Relaxed point defects in InSe (P63/mmc)

Each is one defect in a periodic cell, named by the atoms that it adds and removes. Nearby atoms may have rearranged, and its site needn't be the most stable one. Unless it was free, the lattice is the bulk crystal's, which may come from another functional.

One interstitial Pd atom (In28PdSe28, charge +4), relaxed in r2SCAN+rVV10:
57
Lattice="-8.0333 6.957 0 -10.0416 -3.4785 0 -2.0083 3.4785 16.9321" pbc="T T T"
Se -10.08 1.118 1.504
Se -6.032 1.148 1.483
Se -14.102 1.239 1.477
Se -11.986 4.66 1.522
Se -8.169 -2.404 1.587
Se -1.826 1.07 1.558
Se -8.035 4.833 1.58
In -3.991 2.375 2.632
In -6.003 -1.19 2.698
In -8.068 2.328 2.658
In -12.058 2.327 2.787
In -10.023 -1.093 2.965
In -16.009 2.288 2.987
In -10.083 5.783 2.984
In -3.895 2.322 5.498
In -8.067 2.436 5.52
In -12.058 2.332 5.578
In -14.116 5.723 5.551
In -10.018 -1.144 5.729
In -10.054 5.801 5.752
In -6.013 5.793 5.756
Se -6.014 1.185 6.57
Se -10.006 1.242 6.834
Se -14.01 1.096 6.863
Se -2.018 1.188 6.93
Se -12.127 4.638 6.869
Se -8.043 4.621 6.958
Se -16.05 4.656 6.958
Se -12.041 2.332 9.97
Se -4.033 2.299 9.969
Se -18.064 5.767 9.997
Se -7.957 2.317 10.059
Se -10.076 5.711 10.092
Se -6.073 5.858 10.065
Se -14.069 5.77 10.358
In -14.07 1.161 11.173
In -10.029 1.154 11.175
In -10.065 8.098 11.195
In -5.967 1.232 11.376
In -12.016 4.518 11.407
In -16.188 4.631 11.429
In -8.026 4.622 11.351
In -9.999 1.171 13.944
In -4.074 4.665 13.942
In -10.06 8.047 13.96
In -8.026 4.627 14.142
In -14.081 8.145 14.23
In -16.091 4.579 14.296
In -12.015 4.628 14.269
Se -12.048 2.123 15.348
Se -11.914 9.357 15.34
Se -8.098 2.294 15.406
Se -14.051 5.807 15.445
Se -10.004 5.838 15.424
Se -18.257 5.883 15.369
Se -5.981 5.715 15.451
Pd -10.041 10.433 16.929

One interstitial Pd atom (In28PdSe28, charge +3, atomic moments summing to 0.8 μB), relaxed in r2SCAN+rVV10:
57
Lattice="-8.0333 6.957 0 -10.0416 -3.4785 0 -2.0083 3.4785 16.9321" pbc="T T T"
Se -10.089 1.111 1.494
Se -6.054 1.137 1.503
Se -14.11 1.209 1.492
Se -12.01 4.641 1.537
Se -8.206 -2.43 1.58
Se -1.893 1.075 1.576
Se -8.06 4.76 1.592
In -6.027 -1.198 2.71
In -8.089 2.291 2.725
In -4.02 2.352 2.688
In -12.065 2.303 2.794
In -10.06 -1.096 2.949
In -16.039 2.253 2.971
In -10.084 5.774 2.972
In -3.935 2.315 5.527
In -12.044 2.308 5.584
In -8.069 2.383 5.55
In -14.121 5.724 5.56
In -10.031 -1.141 5.715
In -10.043 5.792 5.741
In -6.017 5.773 5.74
Se -6.018 1.157 6.651
Se -14.014 1.103 6.878
Se -10.021 1.215 6.881
Se -2.022 1.176 6.924
Se -16.066 4.638 6.941
Se -12.12 4.625 6.854
Se -8.04 4.604 6.954
Se -4.018 2.317 9.986
Se -12.043 2.351 9.975
Se -10.06 5.738 10.046
Se -18.06 5.778 10.002
Se -6.068 5.851 10.049
Se -7.963 2.329 10.075
Se -14.065 5.797 10.276
In -14.066 1.182 11.188
In -10.04 1.162 11.188
In -10.051 8.095 11.209
In -8.038 4.646 11.345
In -5.961 1.23 11.368
In -16.148 4.638 11.399
In -12.014 4.572 11.378
In -10 1.181 13.957
In -4.045 4.703 13.957
In -10.023 8.05 13.975
In -8.019 4.65 14.135
In -16.065 4.603 14.238
In -11.994 4.663 14.203
In -14.057 8.153 14.218
Se -12.023 2.194 15.337
Se -11.876 9.384 15.346
Se -8.073 2.314 15.392
Se -5.974 5.746 15.435
Se -14.031 5.817 15.423
Se -9.995 5.844 15.433
Se -18.192 5.879 15.352
Pd -10.042 10.433 16.93
